Relaxed crystal structures

YInTe3 (R3m), relaxed in r2SCAN+rVV10:
{"group": "R3m", "cell": {"a": 4.307, "c": 30.81}, "sites": [["In", "3a", 0, 0, 0], ["Y", "3a", 0, 0, 0.2017], ["Te", "3a", 0, 0, 0.3794], ["Te", "3a", 0, 0, 0.5999], ["Te", "3a", 0, 0, 0.8152]]}

InSbTe3 (R3m), relaxed in HSEsol:
{"group": "R3m", "cell": {"a": 4.344, "c": 31.397}, "sites": [["Sb", "3a", 0, 0, 0], ["In", "3a", 0, 0, 0.1894], ["Te", "3a", 0, 0, 0.2759], ["Te", "3a", 0, 0, 0.4816], ["Te", "3a", 0, 0, 0.7187]]}

La3InTe6 (Pnnm), relaxed in r2SCAN+rVV10:
{"group": "Pnnm", "cell": {"a": 15.544, "b": 19.071, "c": 4.464}, "sites": [["La", "4g", 0.253, 0.1048, 0], ["La", "4g", 0.0416, 0.2766, 0], ["La", "4g", 0.3145, 0.3556, 0.5], ["In", "2b", 0, 0, 0.5], ["In", "2d", 0, 0.5, 0.5], ["Te", "4g", 0.024, 0.1025, 0], ["Te", "4g", 0.3101, 0.4815, 0], ["Te", "4g", 0.407, 0.0846, 0.5], ["Te", "4g", 0.1125, 0.3869, 0.5], ["Te", "4g", 0.1821, 0.2153, 0.5], ["Te", "4g", 0.3888, 0.2509, 0]]}

La3InTe6 (P21212), relaxed in r2SCAN+rVV10:
{"group": "P2_12_12", "cell": {"a": 15.528, "b": 19.097, "c": 4.497}, "sites": [["La", "4c", 0.2456, 0.108, 0.7358], ["La", "4c", 0.0361, 0.2774, 0.7416], ["La", "4c", 0.3088, 0.3579, 0.2584], ["In", "2a", 0, 0, 0.2425], ["In", "2b", 0, 0.5, 0.4358], ["Te", "4c", 0.0207, 0.1028, 0.7421], ["Te", "4c", 0.3103, 0.483, 0.7594], ["Te", "4c", 0.3965, 0.0915, 0.2293], ["Te", "4c", 0.1047, 0.3911, 0.2425], ["Te", "4c", 0.1763, 0.2183, 0.2396], ["Te", "4c", 0.3838, 0.2546, 0.7564]]}
